Relaxed structures: amorphous Si35Y34Al31 oxynitride with 50% N

A learned potential made each cell by melting and quenching, and DFT then relaxed it at 0 K.

A cell of the glass, with its volume free (Al14N29O30Si15Y15), relaxed in r2SCAN+rVV10:
103
Lattice="10.8533 0 0 0 10.8533 0 0 0 10.8533" pbc="T T T"
O 0.536 2.774 0.03
N 2.745 4.253 0.021
N 6.02 0.649 0.184
O 3.427 9.824 0.207
O 2.855 1.422 0.268
Y 1.666 6.478 0.268
O 8.76 4.104 0.364
Si 10.41 4.009 0.493
O 1.028 8.593 0.505
Si 2.105 2.777 0.581
Y 9.957 10.061 0.614
O 9.193 1.349 0.796
Si 4.221 8.516 0.818
O 5.798 8.992 0.861
Y 4.492 5.185 1.424
O 8.2 6.488 1.627
Al 6.207 10.675 1.881
N 10.756 4.439 2.101
Al 1.756 9.129 2.053
O 0.753 10.576 2.155
O 2.12 2.91 2.252
Si 8.735 1.358 2.362
N 2.427 5.717 2.351
N 3.532 8.578 2.413
N 7.579 2.578 2.481
N 8.119 10.606 2.47
Y 8.608 4.52 2.632
Si 1.475 4.391 2.716
O 5.712 6.847 2.769
Al 7.505 7.19 3.029
N 5.092 3.884 3.136
O 0.847 8.206 3.279
N 5.335 1.132 3.41
Si 4.828 8.148 3.438
O 9.994 1.624 3.515
Si 6.219 2.624 3.488
N 6.098 9.318 3.463
Al 0.442 0.379 3.705
Si 7.794 9.706 3.895
N 8.647 8.253 4.028
O 7.711 5.77 4.141
Y 3.545 2.544 4.265
Y 2.137 6.765 4.318
O 1.582 4.208 4.363
Al 10.411 8.479 4.409
N 1.884 0.931 4.641
Y 5.597 5.447 4.704
Al 5.664 10.713 4.665
N 4.279 7.44 4.851
O 10.572 10.149 4.983
O 6.653 3.042 5.061
N 7.466 10.663 5.279
Y 0.317 2.815 5.457
O 0.043 7.332 5.66
Si 2.805 0.061 5.832
N 4.412 10.18 5.846
Y 8.791 6.325 6.025
O 9.555 4.119 6.133
O 4.201 4.38 6.134
Al 3.877 8.418 6.367
N 3.496 1.502 6.596
N 2.443 6.552 6.595
N 2.025 9.529 6.635
Al 0.22 10.393 6.719
N 6.589 5.969 6.797
Y 7.76 2.379 6.883
Si 7.769 10.285 6.902
Si 2.923 5.035 7.054
N 1.701 3.818 7.198
Al 1.174 7.742 7.175
O 9.305 0.155 7.267
Al 4.834 0.407 7.437
N 7.832 8.576 7.379
N 0.852 1.298 7.468
Al 5.524 4.649 7.519
Si 2.345 2.257 7.62
N 6.658 0.324 7.838
Si 6.437 7.354 7.76
O 10.694 8.914 7.808
N 4.905 8.115 7.897
O 6.348 3.289 8.162
N 9.545 6.528 8.212
Y 10.459 4.419 8.25
Si 9.278 8.213 8.421
N 3.982 5.202 8.506
Al 10.225 1.225 8.658
N 9.139 2.661 8.739
O 3.389 2.601 8.879
O 2.055 7.63 8.908
O 3.996 10.819 8.908
Al 3.832 7.059 9.006
O 6.699 7.013 9.353
Y 1.912 9.821 9.406
Si 3.901 3.933 9.701
Y 6.594 9.527 9.666
O 0.059 0.067 9.774
N 8.826 8.717 9.99
O 10.77 5.278 10.343
Y 7.29 2.491 10.355
Y 8.492 6.405 10.373
Al 4.248 0.541 10.577
O 5.316 3.858 10.554
N 3.932 7.082 10.851

A cell of the glass, with its volume free (Al13N30O29Si16Y15), relaxed in r2SCAN+rVV10:
103
Lattice="10.9605 0 0 0 10.9605 0 0 0 10.9605" pbc="T T T"
Al 5.752 1.18 0.15
Al 1.75 5.27 0.182
N 0.398 10.341 0.197
O 2.007 7.03 0.37
N 4.115 9.017 0.535
N 1.725 1.73 0.761
Si 0.314 2.682 1.061
O 6.757 4.926 1.069
N 8.929 9.923 1.199
Y 9.741 6.021 1.334
N 0.823 4.318 1.437
Y 3.273 3.058 1.604
N 5.037 0.514 1.694
Al 10.392 0.018 1.836
Si 4.878 9.748 1.844
N 7.928 7.157 2.024
O 5.139 6.711 2.113
Y 1.868 8.578 2.068
Si 7.969 8.86 2.168
N 10.219 1.872 2.27
Si 6.643 6.094 2.266
O 6.406 9.315 2.28
O 10.903 7.251 2.741
O 5.55 2.869 2.787
O 0.489 10.182 3.022
O 3.878 9.421 3.132
Si 5.137 1.296 3.167
N 9.337 4.449 3.44
O 2.535 7.083 3.424
Si 10.183 2.982 3.63
O 8.72 9.149 3.637
Y 1.144 5.47 3.711
O 3.574 1.562 3.821
N 6.572 5.276 3.837
N 0.973 3.107 3.988
Si 5.369 4.014 3.991
N 3.724 4.438 4.04
Al 9.95 7.925 4.09
Y 4.408 6.955 4.346
N 6.035 0.571 4.377
Si 8.283 5.213 4.641
Y 0.581 0.605 4.701
Al 2.705 2.968 4.698
N 8.979 6.704 5.027
Y 4.036 10.277 5.142
N 9.903 2.36 5.302
O 5.65 3.116 5.421
O 5.604 8.76 5.435
Y 7.61 9.883 5.379
O 0.152 8.085 5.47
Si 6.026 1.511 5.788
Al 0.376 3.449 5.848
N 0.69 5.25 5.976
N 2.054 10.659 6.021
N 9.73 10.689 6.012
O 7.888 4.548 6.099
O 2.874 7.991 6.194
Al 10.344 6.527 6.276
Al 1.39 8.998 6.337
Si 9.128 1.323 6.403
N 2.003 2.714 6.403
N 7.434 1.261 6.628
O 4.802 0.902 6.691
N 5.025 6.533 6.855
Y 6.053 4.589 7.168
Al 5.846 8.29 7.165
Si 3.687 7.398 7.521
N 7.375 9.142 7.58
Y 2.867 1.158 7.668
Y 1.958 4.571 7.811
Al 10.215 10.354 7.786
O 0.62 9.243 7.947
N 9.594 1.208 8.096
O 10.739 3.563 8.092
N 9.978 6.581 8.061
O 3.779 3.35 8.417
O 2.652 6.573 8.446
N 4.419 8.657 8.405
Y 7.431 0.175 8.693
Si 10.612 2.173 8.996
Al 10.055 5.019 8.98
Y 8.369 7.726 9.034
O 1.07 1.351 9.108
O 9.295 9.865 9.345
N 5.964 4.367 9.426
Y 0.8 7.557 9.393
O 0.708 5.265 9.722
Al 4.247 9.798 9.838
O 2.843 10.879 9.768
Si 4.448 3.761 9.863
O 5.611 10.919 9.852
O 6.656 6.816 10.147
N 8.647 4.751 10.218
Si 7.001 5.233 10.411
Si 1.535 0.521 10.556
N 10.257 2.513 10.605
O 7.359 1.761 10.676
N 9.991 7.739 10.735
O 4.593 2.438 10.819
Al 8.546 2.975 10.8
N 3.457 4.707 10.881
Y 4.397 6.89 10.946
Si 9.911 9.413 10.874

A cell of the glass, with its volume free (Al14N29O30Si15Y15), relaxed in r2SCAN+rVV10:
103
Lattice="10.8714 0 0 0 10.8714 0 0 0 10.8714" pbc="T T T"
Si 0.32 1.868 0.241
N 1.531 3.1 0.241
O 4.204 9.878 0.266
N 9.594 2.361 0.445
N 1.483 9.563 0.538
Y 9.02 6.626 0.625
Al 6.006 1.022 0.659
O 6.761 6.812 0.831
N 9.304 9.834 0.877
N 7.144 2.595 0.951
N 2.921 5.3 1.109
Y 1.304 7.19 1.107
Si 3.028 9.497 1.319
O 6.58 10.335 1.343
Al 5.505 3.332 1.35
Si 1.428 4.294 1.432
O 0.659 0.971 1.567
N 0.063 5.275 1.687
N 4.733 1.68 1.822
Al 0.06 10.119 1.848
Si 8.597 2.3 1.912
N 3.153 7.968 2.015
Si 8.102 10.205 1.986
N 10.845 8.239 2.59
Y 2.472 1.606 2.684
O 3.149 10.438 2.663
N 8.287 0.831 2.776
N 5.161 4.389 2.826
Si 3.517 4.938 2.766
N 8.633 6.25 2.94
Y 6.346 6.65 2.89
N 9.07 3.481 3.035
N 2.146 3.898 3.01
Si 9.866 5 3.02
O 7.927 9.028 3.196
Y 5.243 10.703 3.21
Al 9.26 7.842 3.496
Si 3.276 7.871 3.69
N 0.164 10.569 3.768
N 3.495 6.151 3.995
O 4.787 8.523 4.016
Si 0.489 8.948 4.082
Al 5.581 3.284 4.328
Al 1.114 3.701 4.626
N 10.591 4.868 4.601
N 1.958 8.352 4.742
O 4.542 1.804 4.773
Y 8.091 0.787 4.923
O 7.173 2.842 4.904
Al 8.913 3.676 4.924
N 1.725 1.968 4.954
N 6.113 6.152 5.113
O 10.133 8.174 5.072
Al 0.244 0.912 5.172
O 6.209 10.592 5.235
Si 4.473 5.793 5.422
O 9.691 2.155 5.631
O 4.552 4.12 5.589
Al 3.173 2.858 5.822
Y 1.191 6.392 5.878
O 2.045 4.312 6.066
Al 4.912 0.78 6.247
O 8.388 4.96 6.162
Y 5.434 8.57 6.163
Si 7.119 5.972 6.428
O 3.904 10.237 6.384
N 3.954 6.818 6.607
N 10.679 10.685 6.616
Y 1.913 9.641 6.833
O 7.434 7.557 6.858
Y 9.277 8.885 7.15
O 6.285 1.155 7.335
O 3.788 2.168 7.356
O 10.156 6.853 7.649
O 6.555 5.3 7.858
N 1.707 7.529 7.869
Y 9.797 1.379 8.087
O 10.802 3.398 8.176
Y 9.287 4.857 8.234
Al 3.245 6.638 8.255
Y 5.746 3.186 8.426
O 5.619 9.669 8.496
Si 6.621 0.126 8.607
N 8.241 10.554 8.643
O 8.005 2.896 8.736
Y 1.921 3.009 8.744
Si 0.324 7.507 8.8
N 2.971 4.991 9.036
O 2.58 10.026 8.961
N 10.758 9.157 9.135
O 4.283 7.572 9.4
Al 4.156 9.345 9.49
Y 6.424 6.783 9.64
N 0.634 0.952 9.667
O 8.306 7.899 9.7
O 5.945 1.061 9.779
Si 1.147 10.188 9.833
Al 9.035 9.493 9.988
O 0.13 6.627 10.141
O 8.364 5.009 10.229
Al 8.227 3.242 10.476
N 5.159 4.115 10.542
Si 3.672 4.824 10.516

A cell of the glass, with its volume free (Al13N30O29Si16Y15), relaxed in r2SCAN+rVV10:
103
Lattice="10.9583 0 0 0 10.9583 0 0 0 10.9583" pbc="T T T"
N 1.368 1.976 0.088
N 2.377 9.537 0.074
N 3.156 5.325 0.394
Si 4.083 9.617 0.378
Y 0.501 10.864 0.562
Si 0.617 3.369 0.688
N 6.892 0.602 0.934
N 9.818 3.763 0.933
N 8.72 9.14 0.87
Si 8.447 10.867 0.872
N 4.535 8.083 1.014
Y 2.184 7.562 1.298
Y 3.091 1.587 1.781
N 4.349 10.634 1.812
O 7.305 3.465 1.949
Y 7.289 7.367 1.933
Al 3.029 4.634 2.04
O 1.443 3.713 2.113
O 0.271 8.901 2.139
N 9.499 0.139 2.28
Si 9.668 9.315 2.346
Si 8.843 4.067 2.409
Al 5.997 0.187 2.522
O 1.408 0.546 2.473
O 4.2 3.418 2.457
O 5.681 5.999 2.497
N 8.799 5.724 2.627
Al 4.535 8.942 2.678
Al 5.852 3.266 3.054
O 2.428 5.81 3.257
N 2.94 8.422 3.337
N 8.83 8.495 3.54
N 6.133 9.495 3.525
O 5.926 1.549 3.65
N 9.509 3.165 3.694
Al 9.904 1.34 3.778
Y 1.577 10.107 4.04
Si 5.866 5.99 4.133
Al 8.951 6.695 4.138
Y 0.432 4.618 4.165
Si 2.956 7.048 4.305
Si 7.405 8.742 4.457
N 6.014 4.336 4.577
O 4.528 6.764 4.727
N 7.123 7.034 4.7
O 8.651 0.825 4.955
O 0.256 1.234 5.014
N 10.321 6.283 5.181
N 3.085 0.028 5.449
O 0.192 9.045 5.513
Y 7.86 2.929 5.569
Y 5.274 10.633 5.58
N 2.038 7.119 5.68
Si 0.387 7.444 5.942
N 7.584 9.478 5.952
N 3.447 2.898 6.14
Al 4.937 3.979 6.051
N 0.97 4.142 6.305
Si 8.291 10.946 6.295
Al 0.277 2.378 6.432
Si 3.037 1.303 6.562
O 3.771 5.249 6.601
O 6.985 0.952 6.722
O 9.592 3.032 6.78
Si 2.546 4.18 6.86
O 5.083 9.037 7.183
Y 0.827 10.303 7.237
N 6.204 3.51 7.282
Y 10.011 5.245 7.442
N 1.559 1.485 7.511
O 7.876 5.856 7.521
O 0.036 7.221 7.517
Y 3.47 7.322 7.471
Y 7.032 7.86 7.496
O 9.431 10.928 7.473
N 4.34 0.92 7.735
Al 5.941 1.834 7.884
N 2.619 9.354 8.21
Al 6.555 4.973 8.333
Al 4.249 10.128 8.368
O 5.426 6.454 8.456
O 2.574 4.397 8.652
O 8.356 8.844 9.002
Al 9.475 10.206 9.109
Y 2.765 2.203 9.347
O 9.12 4.381 9.445
N 0.204 9.644 9.438
O 6.636 1.446 9.451
N 2.14 7.113 9.633
Si 1.728 8.83 9.553
O 6.356 4.409 10.009
Si 2.126 5.461 10
N 5.039 10.181 10.031
O 9.2 0.461 10.447
Al 8.674 7.877 10.438
N 0.695 4.676 10.485
Si 5.699 0.686 10.593
Si 10.008 5.046 10.635
Y 7.779 2.99 10.675
Y 5.18 6.216 10.707
O 9.881 6.647 10.699
O 4.441 1.74 10.844
O 7.204 7.022 10.804

A cell of the glass, with its volume free (Al14N28O28Si14Y14), relaxed in r2SCAN+rVV10:
98
Lattice="10.6617 0 0 0 10.6617 0 0 0 10.6617" pbc="T T T"
Y 0.266 0.873 0.101
N 7.451 3.261 0.124
O 2.376 5.418 0.162
O 6.209 5.687 0.338
N 6.791 8.195 0.266
N 9.016 6.371 0.365
N 3.644 7.985 0.557
N 9.164 9.726 0.719
Si 5.234 8.832 0.77
Si 7.357 6.643 0.886
O 2.229 1.995 1.026
O 5.135 2.267 0.992
Y 0.116 5.03 1.046
Al 1.884 8.796 1.004
Si 2.828 6.585 1.245
Si 6.713 2.476 1.411
N 1.304 7.223 1.709
Y 4.003 0.582 1.83
O 7.473 1.069 1.871
O 10.265 3.061 2.027
O 2.081 10.156 2.05
Si 8.646 10.571 2.071
Al 1.331 2.746 2.337
O 3.906 6.02 2.308
O 10.073 0.622 2.48
O 7.411 6.673 2.52
Y 9.77 7.736 2.505
N 5.324 9.312 2.484
O 1.835 4.405 2.633
O 6.459 3.191 3.018
O 9.861 5.734 3.21
N 8.195 9.441 3.323
Y 3.913 4.102 3.353
O 4.129 1.757 3.618
Al 9.853 2.131 3.674
Si 6.535 9.54 3.724
Y 4.45 7.459 3.865
N 1.064 2.148 4.005
Y 7.766 5.042 4.038
Y 1.28 10.568 4.05
Al 5.725 2.052 4.322
N 0.099 8.665 4.544
N 6.383 0.389 4.639
Y 0.537 4.689 4.561
N 9.211 3.565 4.77
O 4.881 5.527 4.771
O 6.046 8.49 4.942
Al 9.299 9.604 4.939
N 9.305 0.865 4.97
O 2.953 8.677 4.951
O 2.734 3.876 5.278
Al 1.896 2.348 5.617
Si 7.774 0.552 5.675
Al 1.4 8.078 5.677
Y 4.294 10.398 5.86
N 5.304 2.663 5.983
N 2.301 0.618 6.127
O 1.355 6.266 6.074
O 7.574 5.764 6.156
Al 9.361 2.685 6.386
N 8.192 9.714 6.417
Y 4.218 4.637 6.655
N 0.5 2.627 6.894
N 7.726 1.644 7.01
Y 7.023 8.169 7.29
Si 6.233 2.467 7.368
Al 1.117 0.966 7.52
Si 7.796 4.914 7.548
N 1.399 8.322 7.538
Si 1.461 6.613 7.749
N 5.025 9.459 7.737
N 9.067 3.867 7.921
O 10.407 10.538 7.854
Al 8.644 0.286 8.099
N 6.356 4.067 8.052
N 3.125 6.394 8.318
Al 0.421 3.905 8.358
O 5.404 1.463 8.508
N 2.325 3.807 8.519
O 7.912 6.201 8.588
N 0.183 5.949 8.7
Al 0.166 9.036 8.661
N 9.191 8.311 9.049
Y 3.264 8.687 8.956
Si 5.669 10.483 8.98
O 1.863 0.933 9.11
N 7.307 10.104 9.067
Si 9.367 6.643 9.349
Si 3.055 5.043 9.367
O 9.209 1.318 9.478
Al 8.879 3.015 9.656
Y 3.446 2.218 9.751
O 4.427 4.272 9.838
Al 6.18 4.327 9.958
O 10.583 3.433 10.072
O 1.188 9.293 10.132
Si 8.11 9.112 10.209
N 4.777 10.214 10.426

A cell of the glass, with its volume free (Al13N30O29Si16Y15), relaxed in r2SCAN+rVV10:
103
Lattice="10.7702 0 0 0 10.7702 0 0 0 10.7702" pbc="T T T"
N 1.103 0.35 0.048
Al 3.903 8.042 0.011
N 4.839 9.664 0.055
Al 3.048 10.514 0.272
O 10.132 2.811 0.454
N 4.888 6.486 0.586
O 7.934 6.914 0.579
N 2.438 8.846 0.774
Y 6.82 10.482 0.955
O 4.914 2.933 1.103
Al 6.738 3.528 1.107
N 7.558 1.905 1.187
N 10.364 5.825 1.416
O 10.517 8.533 1.441
O 3.029 1.038 1.552
Si 9.148 1.971 1.625
Al 10.512 4.064 1.666
Y 3.164 5.348 1.656
Al 9.244 7.295 1.711
Al 0.992 0.507 1.892
O 9.889 0.524 1.958
Si 1.369 8.42 1.959
Si 4.185 1.945 2.226
O 7.929 8.796 2.167
O 1.427 3.973 2.256
Y 6.372 6.979 2.294
O 7.065 4.753 2.365
O 5.252 0.816 2.727
N 1.945 7.044 2.738
N 9.634 3.025 2.893
O 1.127 9.769 3.019
O 1.29 1.486 3.344
N 3.527 2.991 3.417
Si 1.807 3.005 3.539
O 4.419 5.596 3.569
O 9.457 7.207 3.609
Y 9.21 9.755 3.555
N 5.444 8.914 3.687
O 7.377 0.218 3.945
Si 5.778 10.55 3.888
Y 0.506 5.893 3.989
Al 7.35 4.561 4.122
Y 3.403 7.875 4.226
Si 4.447 4.106 4.42
Si 10.025 2.846 4.552
N 6.001 3.534 4.782
N 0.861 3.633 4.803
N 7.15 6.305 4.865
Si 8.672 7.017 5.113
Y 1.245 0.124 5.219
N 8.723 3.789 5.224
O 5.369 0.307 5.42
N 9.952 1.36 5.398
O 2.966 9.592 5.423
O 1.805 6.894 5.468
N 8.39 8.645 5.566
Y 7.232 1.79 5.657
Y 6.184 8.464 5.79
N 3.644 4.342 5.885
N 9.85 6.158 6.074
O 10.743 9.417 6.278
Al 2.985 5.943 6.392
N 4.473 7.04 6.44
Al 3.923 10.638 6.441
O 2.757 1.234 6.457
Si 9.272 4.617 6.634
Y 5.816 5.107 6.768
Si 9.159 9.463 6.845
Y 1.884 3.313 6.919
N 8.398 0.156 7.304
Al 9.8 1.481 7.298
O 10.369 3.499 7.333
Y 0.567 7.37 7.366
N 4.895 9.477 7.634
O 6.247 2.949 7.765
N 8.027 4.89 7.753
N 1.843 5.52 7.757
Si 4.614 7.773 8.021
O 9.311 8.469 8.152
O 0.386 0.635 8.252
Si 7.499 3.584 8.71
N 6.036 6.887 8.693
N 8.709 2.351 8.858
Al 7.863 0.676 9.007
N 4.193 4.814 9.126
N 3.288 7.503 9.056
O 1.299 2.757 9.219
Si 2.759 5.807 9.152
Al 4.857 10.441 9.187
N 3.28 0.781 9.333
Y 8.333 6.66 9.253
O 6.156 0.861 9.437
Si 1.562 1.127 9.385
Al 10.306 3.27 9.42
Y 4.717 2.677 9.504
O 10.092 4.997 9.655
O 10.733 7.352 9.764
Si 5.474 5.707 9.897
N 6.683 4.312 10.124
Y 10.388 9.537 10.153
O 8.398 10.301 10.225
N 1.915 5.574 10.6
Si 0.297 5.969 10.614
